Relaxed structures: P63/mmc Pt2Si3(0001) on P-3m1 CaMg2As2(0001)

4 cells of Pt2Si3(0001) on 3 of CaMg2As2(0001), with [2-1-10] along [1-100]; the film is strained by −3.8% and −3.8% in the plane and +3.2% along its normal. The learned potential PET-MAD placed the film on the substrate, for up to three pairs of terminations. DFT then relaxed up to 6 Å on each side of the interface, with the rest of the substrate held and the rest of the film rigid, and the same atoms of each slab alone.

The interface (18 As, 9 Ca, 18 Mg, 16 Pt and 24 Si atoms), relaxed in r2SCAN+rVV10:
85
Lattice="0 7.5092 0 -6.5032 -3.7546 0 0 0 44.8" pbc="T T F"
Mg -4.338 -2.499 6.554
Mg -2.171 1.256 6.554
Mg -0.003 5.011 6.554
As -2.17 -1.248 7.173
As -4.337 2.506 7.173
As -0.002 2.506 7.173
Ca -6.5 -3.75 9.007
Ca -4.332 0.004 9.007
Ca -2.164 3.759 9.007
As -4.335 -2.504 10.755
As -2.167 1.251 10.755
As 0 5.006 10.755
Mg -2.168 -1.252 11.573
Mg -4.335 2.503 11.573
Mg 0 2.503 11.573
Mg -4.335 -2.503 13.476
Mg -2.168 1.251 13.476
Mg 0 5.006 13.476
As -2.168 -1.252 14.294
As -4.335 2.503 14.294
As 0 2.503 14.294
Ca -4.335 0 16.074
Ca 0 0 16.074
Ca -2.168 3.755 16.074
As -4.335 -2.503 17.854
As -2.168 1.251 17.854
As 0 5.006 17.854
Mg -2.168 -1.252 18.673
Mg -4.335 2.503 18.673
Mg 0 2.503 18.673
Mg -4.335 -2.503 20.575
Mg -2.168 1.251 20.575
Mg 0 5.006 20.575
As -4.328 2.513 21.401
As -0.013 2.502 21.395
As -2.162 6.245 21.395
Ca -2.159 3.755 23.098
Ca -4.334 -0.017 23.155
Ca -0.008 0.005 23.244
As -6.245 1.309 24.916
As -4.588 -2.289 24.975
As -2.251 0.927 24.966
Mg -3.97 2.809 25.743
Mg -0.472 2.636 25.795
Mg -2.11 5.759 25.787
Si -5.799 1.588 27.324
Si -2.213 0.388 27.428
Si -5.059 -2.07 27.463
Si -2.202 3.747 27.601
Pt -4.459 3.313 28.341
Pt -4.363 0.031 28.433
Pt -0.791 1.978 28.422
Pt -1.319 5.835 28.415
Si -6.47 -3.71 29.814
Si -3.285 -1.779 29.909
Si -6.493 0.129 29.862
Si -3.167 1.892 29.87
Pt -4.288 3.876 31.093
Pt -4.292 0.106 31.182
Pt -1.065 1.967 31.162
Pt -1.031 5.723 31.158
Si -5.393 -1.793 32.146
Si -2.144 3.847 32.141
Si -2.128 0.077 32.152
Si -5.369 1.996 32.151
Si -4.326 0.057 33.598
Si -1.075 1.934 33.598
Si -4.326 3.812 33.598
Si -1.075 5.689 33.598
Pt -5.411 -1.819 34.588
Pt -2.159 0.058 34.588
Pt -5.411 1.935 34.588
Pt -2.159 3.813 34.588
Si -6.491 -3.69 35.982
Si -3.24 -1.813 35.982
Si -6.491 0.064 35.982
Si -3.24 1.942 35.982
Pt -5.407 -1.809 37.356
Pt -2.155 0.068 37.356
Pt -5.407 1.945 37.356
Pt -2.155 3.823 37.356
Si -4.323 0.07 38.206
Si -1.072 1.947 38.206
Si -4.323 3.824 38.206
Si -1.072 5.701 38.206

The strained slab of P63/mmc Pt2Si3(0001) alone (16 Pt and 24 Si atoms), relaxed in r2SCAN+rVV10:
40
Lattice="0 7.5092 0 -6.5032 -3.7546 0 0 0 24" pbc="T T F"
Si -5.451 -1.951 6.756
Si -2.199 -0.073 6.756
Si -5.451 1.804 6.756
Si -2.199 3.681 6.756
Pt -4.369 -0.078 7.526
Pt -1.118 1.799 7.526
Pt -4.369 3.676 7.526
Pt -1.118 5.554 7.526
Si -6.492 0.002 8.943
Si -3.24 1.88 8.943
Si -6.492 3.757 8.943
Si -3.24 5.634 8.943
Pt -4.284 0.076 10.28
Pt -1.032 1.953 10.28
Pt -4.284 3.83 10.28
Pt -1.032 5.708 10.28
Si -5.38 -1.823 11.271
Si -2.128 0.054 11.271
Si -5.38 1.932 11.271
Si -2.128 3.809 11.271
Si -4.327 -0.002 12.717
Si -1.075 1.875 12.717
Si -4.327 3.753 12.717
Si -1.075 5.63 12.717
Pt -5.411 -1.878 13.707
Pt -2.16 -0.001 13.707
Pt -5.411 1.876 13.707
Pt -2.16 3.754 13.707
Si -6.492 0.005 15.101
Si -3.24 1.883 15.101
Si -6.492 3.76 15.101
Si -3.24 5.637 15.101
Pt -5.407 -1.868 16.476
Pt -2.155 0.009 16.476
Pt -5.407 1.886 16.476
Pt -2.155 3.764 16.476
Si -4.324 0.011 17.325
Si -1.072 1.888 17.325
Si -4.324 3.765 17.325
Si -1.072 5.643 17.325

The interface (18 As, 9 Ca, 18 Mg, 16 Pt and 24 Si atoms), relaxed in r2SCAN+rVV10:
85
Lattice="0 7.5092 0 -6.5032 -3.7546 0 0 0 44.8" pbc="T T F"
Mg -4.338 -2.499 6.624
Mg -2.171 1.256 6.624
Mg -0.003 5.011 6.624
As -2.17 -1.248 7.243
As -4.337 2.506 7.243
As -0.002 2.506 7.243
Ca -6.5 -3.75 9.077
Ca -4.332 0.004 9.077
Ca -2.164 3.759 9.077
As -4.335 -2.504 10.825
As -2.167 1.251 10.825
As 0 5.006 10.825
Mg -2.168 -1.252 11.643
Mg -4.335 2.503 11.643
Mg 0 2.503 11.643
Mg -4.335 -2.503 13.545
Mg -2.168 1.251 13.545
Mg 0 5.006 13.545
As -2.168 -1.252 14.364
As -4.335 2.503 14.364
As 0 2.503 14.364
Ca -4.335 0 16.144
Ca 0 0 16.144
Ca -2.168 3.755 16.144
As -4.335 -2.503 17.924
As -2.168 1.251 17.924
As 0 5.006 17.924
Mg -2.168 -1.252 18.742
Mg -4.335 2.503 18.742
Mg 0 2.503 18.742
Mg -4.335 -2.503 20.645
Mg -2.168 1.251 20.645
Mg 0 5.006 20.645
As -6.497 -1.247 21.461
As -2.174 -1.249 21.461
As -4.334 2.496 21.463
Ca -4.335 -0.008 23.235
Ca -6.499 3.755 23.228
Ca -2.171 3.76 23.238
As -2.081 1.302 24.963
As -4.332 4.91 25.003
As -0.087 5.052 24.972
Mg -6.37 -1.184 25.831
Mg -4.349 2.323 25.832
Mg -2.284 -1.144 25.852
Pt -1.606 1.519 27.625
Pt -0.549 5.3 27.636
Pt -4.397 4.303 27.652
Pt -4.331 -0.07 27.88
Si -0.034 7.46 28.419
Si -3.676 2.135 28.53
Si -0.069 3.188 28.532
Si -2.778 5.746 28.528
Si -1.368 1.653 30.032
Si -4.38 4.014 30.049
Si -0.799 5.423 30.036
Si -4.333 -0.065 30.23
Pt -3.491 1.996 30.985
Pt -0.038 3.411 30.986
Pt -2.988 5.669 30.983
Pt -0.031 7.451 30.973
Si -5.35 -2.007 32.379
Si -2.175 0.029 32.39
Si -5.527 1.771 32.371
Si -2.177 3.684 32.368
Pt -3.266 1.804 33.716
Pt -0.014 3.681 33.716
Pt -3.266 5.558 33.716
Pt -0.014 7.436 33.716
Si -4.349 -0.072 34.742
Si -1.097 1.805 34.742
Si -4.349 3.683 34.742
Si -1.097 5.56 34.742
Si -3.264 1.812 36.156
Si -0.013 3.69 36.156
Si -3.264 5.567 36.156
Si -0.013 7.444 36.156
Pt -4.348 -0.065 37.239
Pt -1.097 1.812 37.239
Pt -4.348 3.689 37.239
Pt -1.097 5.567 37.239
Si -5.431 -1.942 38.208
Si -2.179 -0.065 38.208
Si -5.431 1.813 38.208
Si -2.179 3.69 38.208

The strained slab of P63/mmc Pt2Si3(0001) alone (16 Pt and 24 Si atoms), relaxed in r2SCAN+rVV10:
40
Lattice="0 7.5092 0 -6.5032 -3.7546 0 0 0 24" pbc="T T F"
Si -3.749 2.219 6.392
Si -0.109 3.051 6.389
Si -2.656 5.781 6.399
Pt -4.338 -0.068 6.71
Pt -1.618 1.373 6.821
Pt -4.457 4.36 6.82
Pt -0.448 5.321 6.832
Si -0.009 7.441 7.841
Si -4.344 -0.067 9.072
Si -1.266 1.831 9.125
Si -4.243 3.822 9.123
Si -1.029 5.404 9.13
Pt -6.502 -0.189 10.225
Pt -3.371 1.865 10.222
Pt -3.166 5.629 10.224
Pt -0.015 7.443 10.223
Si -5.38 -1.986 11.536
Si -2.179 -0.014 11.535
Si -5.489 1.772 11.53
Si -2.179 3.679 11.58
Pt -3.26 1.802 12.943
Pt -0.009 3.679 12.943
Pt -3.26 5.556 12.943
Pt -0.009 7.434 12.943
Si -4.343 -0.074 13.968
Si -1.092 1.803 13.968
Si -4.343 3.681 13.968
Si -1.092 5.558 13.968
Si -3.259 1.81 15.383
Si -0.007 3.688 15.383
Si -3.259 5.565 15.383
Si -0.007 7.442 15.383
Pt -4.343 -0.067 16.466
Pt -1.091 1.81 16.466
Pt -4.343 3.687 16.466
Pt -1.091 5.565 16.466
Si -5.425 -1.944 17.434
Si -2.174 -0.067 17.434
Si -5.425 1.811 17.434
Si -2.174 3.688 17.434

The interface (18 As, 9 Ca, 18 Mg, 16 Pt and 24 Si atoms), relaxed in r2SCAN+rVV10:
85
Lattice="0 7.5092 0 -6.5032 -3.7546 0 0 0 44.8" pbc="T T F"
Mg -4.338 -2.499 6.526
Mg -2.171 1.256 6.526
Mg -0.003 5.011 6.526
As -2.17 -1.248 7.145
As -4.337 2.506 7.145
As -0.002 2.506 7.145
Ca -6.5 -3.75 8.979
Ca -4.332 0.004 8.979
Ca -2.164 3.759 8.979
As -4.335 -2.504 10.727
As -2.167 1.251 10.727
As 0 5.006 10.727
Mg -2.168 -1.252 11.545
Mg -4.335 2.503 11.545
Mg 0 2.503 11.545
Mg -4.335 -2.503 13.447
Mg -2.168 1.251 13.447
Mg 0 5.006 13.447
As -2.168 -1.252 14.266
As -4.335 2.503 14.266
As 0 2.503 14.266
Ca -4.335 0 16.046
Ca 0 0 16.046
Ca -2.168 3.755 16.046
As -4.335 -2.503 17.826
As -2.168 1.251 17.826
As 0 5.006 17.826
Mg -2.168 -1.252 18.644
Mg -4.335 2.503 18.644
Mg 0 2.503 18.644
Mg -4.335 -2.503 20.546
Mg -2.168 1.251 20.546
Mg 0 5.006 20.546
As -4.351 2.508 21.346
As -6.482 -1.244 21.392
As -2.167 6.244 21.35
Ca -4.291 0.022 23.037
Ca -6.48 3.676 23.165
Ca -2.216 3.794 23.152
As -2.147 1.288 24.498
As -0.164 5.077 25.117
As -4.238 4.772 25.172
Mg -6.494 -1.319 25.496
Mg -2.371 -0.881 25.82
Mg -4.247 2.05 25.866
Si -3.915 4.158 27.618
Si -0.505 5.583 27.557
Si -3.922 0.073 27.76
Si -0.682 1.959 27.873
Pt -4.908 2.108 28.694
Pt -1.676 -0.016 28.776
Pt -1.748 3.931 28.812
Pt -5.005 -1.684 28.988
Si -6.061 0.246 29.83
Si -2.742 1.951 29.774
Si -6.037 3.89 29.889
Si -2.832 5.742 29.954
Si -4.929 2.019 31.231
Si -1.697 0.06 31.277
Si -1.728 3.853 31.28
Si -4.991 -1.748 31.39
Pt -6.058 0.152 32.308
Pt -2.774 1.95 32.276
Pt -6.046 3.855 32.347
Pt -2.797 5.726 32.377
Si -3.875 0.134 33.697
Si -0.623 2.012 33.697
Si -3.875 3.889 33.697
Si -0.623 5.766 33.697
Pt -6.045 0.138 35.081
Pt -2.793 2.015 35.081
Pt -6.045 3.892 35.081
Pt -2.793 5.77 35.081
Si -4.962 -1.739 35.967
Si -1.71 0.138 35.967
Si -4.962 2.015 35.967
Si -1.71 3.893 35.967
Si -6.048 0.133 37.591
Si -2.796 2.011 37.591
Si -6.048 3.888 37.591
Si -2.796 5.765 37.591
Pt -4.965 -1.744 38.337
Pt -1.713 0.133 38.337
Pt -4.965 2.01 38.337
Pt -1.713 3.888 38.337

The strained slab of P63/mmc Pt2Si3(0001) alone (16 Pt and 24 Si atoms), relaxed in r2SCAN+rVV10:
40
Lattice="0 7.5092 0 -6.5032 -3.7546 0 0 0 24" pbc="T T F"
Si -3.869 0.119 6.765
Si -0.617 1.996 6.765
Si -3.868 3.874 6.765
Si -0.617 5.751 6.765
Pt -4.952 -1.757 7.728
Pt -1.7 0.12 7.728
Pt -4.952 1.998 7.728
Pt -1.7 3.875 7.728
Si -6.036 0.119 8.799
Si -2.784 1.996 8.798
Si -6.036 3.873 8.799
Si -2.784 5.751 8.799
Si -4.956 -1.769 10.216
Si -1.704 0.108 10.216
Si -4.956 1.986 10.216
Si -1.704 3.863 10.216
Pt -6.04 0.106 11.231
Pt -2.788 1.984 11.231
Pt -6.04 3.861 11.231
Pt -2.788 5.738 11.231
Si -3.87 0.115 12.602
Si -0.618 1.993 12.602
Si -3.87 3.87 12.602
Si -0.618 5.747 12.602
Pt -6.04 0.119 13.986
Pt -2.788 1.996 13.986
Pt -6.04 3.873 13.986
Pt -2.788 5.751 13.986
Si -4.957 -1.758 14.872
Si -1.705 0.119 14.872
Si -4.957 1.996 14.872
Si -1.705 3.873 14.872
Si -6.043 0.114 16.496
Si -2.791 1.991 16.496
Si -6.043 3.869 16.496
Si -2.791 5.746 16.496
Pt -4.959 -1.764 17.242
Pt -1.708 0.114 17.242
Pt -4.959 1.991 17.242
Pt -1.708 3.868 17.242
